Relaxed crystal structures

Sn3VO5 (Pmmn), relaxed in r2SCAN+U+rVV10:
{"group": "Pmmn", "origin": 2, "cell": {"a": 3.211, "b": 26.849, "c": 6.135}, "sites": [["Sn", "4e", 0.25, 0.0062, 0.2404], ["Sn", "4e", 0.25, 0.1334, 0.0334], ["Sn", "4e", 0.25, 0.6298, 0.4421], ["V", "2a", 0.25, 0.25, 0.7063], ["V", "2b", 0.25, 0.75, 0.8126], ["O", "2a", 0.25, 0.25, 0.3882], ["O", "2b", 0.25, 0.75, 0.129], ["O", "4e", 0.25, 0.0821, 0.2707], ["O", "4e", 0.25, 0.1734, 0.7318], ["O", "4e", 0.25, 0.5978, 0.1192], ["O", "4e", 0.25, 0.6755, 0.8372]]}

Sn3VO5 (P4mm), relaxed in r2SCAN+U+rVV10:
{"group": "P4mm", "cell": {"a": 5.327, "c": 4.671}, "sites": [["V", "1a", 0, 0, 0.125], ["O", "1a", 0, 0, 0.4754], ["O", "4d", 0.2462, 0.2462, -0.0177], ["Sn", "1b", 0.5, 0.5, 0.2308], ["Sn", "2c", 0.5, 0, 0.7221]]}

Sn3VO5 (P21/c), relaxed in r2SCAN+U+rVV10:
{"group": "P2_1/c", "cell": {"a": 40.055, "b": 4.945, "c": 5.63, "beta": 93.1}, "sites": [["V", "4e", 0.0281, 0.0024, 0.1859], ["V", "4e", 0.0633, 0.5002, 0.2747], ["O", "4e", 0.0178, 0.8471, 0.8422], ["O", "4e", 0.0451, 0.3091, 0.9723], ["O", "4e", 0.0746, 0.6594, 0.6175], ["O", "4e", 0.1082, 0.3511, 0.313], ["Sn", "4e", 0.1242, 0.4979, 0.6522], ["Sn", "4e", 0.1957, 0.4983, 0.1437], ["O", "4e", 0.2144, 0.6737, 0.4654], ["O", "4e", 0.2424, 0.3078, 0.2068], ["Sn", "4e", 0.2616, 0.5001, 0.5076], ["O", "4e", 0.2808, 0.6922, 0.8085], ["O", "4e", 0.3086, 0.3258, 0.5498], ["Sn", "4e", 0.3275, 0.5008, 0.8708], ["Sn", "4e", 0.3983, 0.499, 0.3732], ["O", "4e", 0.4172, 0.68, 0.6892], ["O", "4e", 0.4462, 0.3193, 0.4333], ["Sn", "4e", 0.4651, 0.501, 0.7489]]}

SnO (P21/c), relaxed in r2SCAN+U+rVV10:
{"group": "P2_1/c", "cell": {"a": 5.52, "b": 4.858, "c": 5.826, "beta": 102.2}, "sites": [["Sn", "4e", 0.2479, 0.4988, 0.2193], ["O", "4e", 0.1058, 0.3128, 0.893]]}

Sn3VO5 (P21/c), relaxed in r2SCAN+U+rVV10:
{"group": "P2_1/c", "cell": {"a": 37.888, "b": 4.861, "c": 5.62, "beta": 88.68}, "sites": [["V", "4e", 0.0299, 0.001, 0.1657], ["V", "4e", 0.0677, 0.4992, 0.2361], ["O", "4e", 0.0196, 0.845, 0.8287], ["O", "4e", 0.0469, 0.3083, 0.9476], ["O", "4e", 0.081, 0.6636, 0.568], ["O", "4e", 0.1133, 0.3295, 0.26], ["Sn", "4e", 0.1321, 0.4979, 0.567], ["O", "4e", 0.1518, 0.6788, 0.8686], ["O", "4e", 0.1815, 0.3197, 0.579], ["Sn", "4e", 0.2015, 0.4996, 0.8781], ["O", "4e", 0.222, 0.6851, 0.1739], ["O", "4e", 0.2506, 0.3148, -0.1085], ["Sn", "4e", 0.271, 0.5006, 0.1876], ["O", "4e", 0.2921, 0.6922, 0.4771], ["O", "4e", 0.3207, 0.3226, 0.2019], ["Sn", "4e", 0.3415, 0.5021, 0.5082], ["Sn", "4e", 0.4179, 0.3634, 0.0073], ["Sn", "4e", 0.465, 0.6211, 0.5039]]}

SnO (P4/nmm), relaxed in r2SCAN+U+rVV10:
{"group": "P4/nmm", "origin": 1, "cell": {"a": 3.794, "c": 4.767}, "sites": [["Sn", "2c", 0, 0.5, 0.2403], ["O", "2a", 0, 0, 0]]}

Sn2VO4 (P42/mbc), relaxed in r2SCAN+U+rVV10:
{"group": "P4_2/mbc", "cell": {"a": 8.365, "c": 5.873}, "sites": [["V", "4d", 0, 0.5, 0.25], ["Sn", "8h", 0.1476, 0.1604, 0], ["O", "8g", 0.6603, 0.1603, 0.25], ["O", "8h", 0.0994, 0.6245, 0]]}

Sn3VO5 (P1), relaxed in r2SCAN+U+rVV10:
{"group": "P1", "cell": {"a": 5.134, "b": 5.22, "c": 5.506, "alpha": 93.21, "beta": 91, "gamma": 92.42}, "sites": [["V", "1a", 0.5, 0.5, 0.5], ["O", "1a", 0.172, -0.1568, 0.0326], ["O", "1a", 0.3705, 0.2956, 0.2595], ["O", "1a", 0.8324, 0.5507, 0.5762], ["O", "1a", 0.3764, 0.826, 0.5454], ["O", "1a", 0.3344, 0.3435, 0.7555], ["Sn", "1a", 0.5131, 1.014, 0.9034], ["Sn", "1a", 0.995, 0.4866, 0.9304], ["Sn", "1a", 1.0694, 1.0108, 0.3764]]}

Sn3VO5 (Pmmn), relaxed in r2SCAN+U+rVV10:
{"group": "Pmmn", "origin": 1, "cell": {"a": 5.325, "b": 10.64, "c": 4.697}, "sites": [["V", "2a", 0, 0, 0.1291], ["O", "2a", 0, 0, 0.4777], ["O", "8g", 0.2439, 0.1235, -0.0134], ["Sn", "2b", 0, 0.5, 0.2761], ["Sn", "4e", 0, 0.2583, 0.7496]]}

Sn3VO5 (P21/c), relaxed in r2SCAN+U+rVV10:
{"group": "P2_1/c", "cell": {"a": 41.501, "b": 4.988, "c": 5.599, "beta": 91.24}, "sites": [["V", "4e", 0.027, 0.0024, 0.1798], ["V", "4e", 0.061, 0.5015, 0.2591], ["O", "4e", 0.0172, 0.8464, 0.8376], ["O", "4e", 0.0435, 0.3069, 0.9614], ["O", "4e", 0.072, 0.659, 0.601], ["O", "4e", 0.1043, 0.3563, 0.2849], ["Sn", "4e", 0.1195, 0.4954, 0.626], ["Sn", "4e", 0.1973, 1.0014, 0.6479], ["O", "4e", 0.2154, 0.1687, 0.9701], ["O", "4e", 0.2422, 0.8112, 0.6981], ["Sn", "4e", 0.2607, 0.0001, -0.0021], ["O", "4e", 0.2793, 0.1889, 0.2977], ["O", "4e", 0.306, 0.831, 0.0257], ["Sn", "4e", 0.3242, -0.002, 0.3475], ["Sn", "4e", 0.4015, 0.5041, 0.3922], ["O", "4e", 0.4198, 0.6703, 0.7119], ["O", "4e", 0.4477, 0.3253, 0.4354], ["Sn", "4e", 0.466, 0.4969, 0.7522]]}

Sn3VO5 (C2/m), relaxed in r2SCAN+U+rVV10:
{"group": "C2/m", "cell": {"a": 10.833, "b": 5.346, "c": 10.649, "beta": 119.15}, "sites": [["V", "4i", 0.0704, 0, 0.1619], ["O", "4i", 0.2433, 0, 0.2496], ["Sn", "4i", 0.1317, 0, 0.684], ["Sn", "4i", 0.1198, 0.5, 0.4343], ["Sn", "4i", 0.129, 0.5, 0.9377], ["O", "4g", 0, 0.2387, 0], ["O", "4h", 0, 0.2503, 0.5], ["O", "8j", 0.9941, 0.2453, 0.2413]]}

Sn3VO5 (Pmmn), relaxed in r2SCAN:
{"group": "Pmmn", "origin": 1, "cell": {"a": 5.343, "b": 10.669, "c": 4.845}, "sites": [["V", "2a", 0, 0, 0.1233], ["O", "2a", 0, 0, 0.4595], ["O", "8g", 0.2434, 0.1233, -0.016], ["Sn", "2b", 0, 0.5, 0.2707], ["Sn", "4e", 0, 0.2596, 0.7578]]}

Sn3VO5 (P21/c), relaxed in r2SCAN:
{"group": "P2_1/c", "cell": {"a": 41.155, "b": 4.94, "c": 5.656, "beta": 92.84}, "sites": [["V", "4e", 0.0277, 0.002, 0.1763], ["V", "4e", 0.0602, 0.5017, 0.2673], ["O", "4e", 0.0164, 0.8442, 0.8366], ["O", "4e", 0.0437, 0.3117, 0.9666], ["O", "4e", 0.0723, 0.6605, 0.6073], ["O", "4e", 0.1043, 0.3536, 0.298], ["Sn", "4e", 0.1204, 0.4936, 0.636], ["Sn", "4e", 0.1952, 0.4994, 0.1397], ["O", "4e", 0.2137, 0.6742, 0.4592], ["O", "4e", 0.2407, 0.3071, 0.1997], ["Sn", "4e", 0.2595, 0.5001, 0.4986], ["O", "4e", 0.2784, 0.6929, 0.7975], ["O", "4e", 0.3054, 0.3255, 0.538], ["Sn", "4e", 0.3238, 0.5001, 0.8572], ["Sn", "4e", 0.3982, 0.5007, 0.3723], ["O", "4e", 0.4167, 0.6781, 0.6881], ["O", "4e", 0.4449, 0.3215, 0.427], ["Sn", "4e", 0.4634, 0.4993, 0.7425]]}
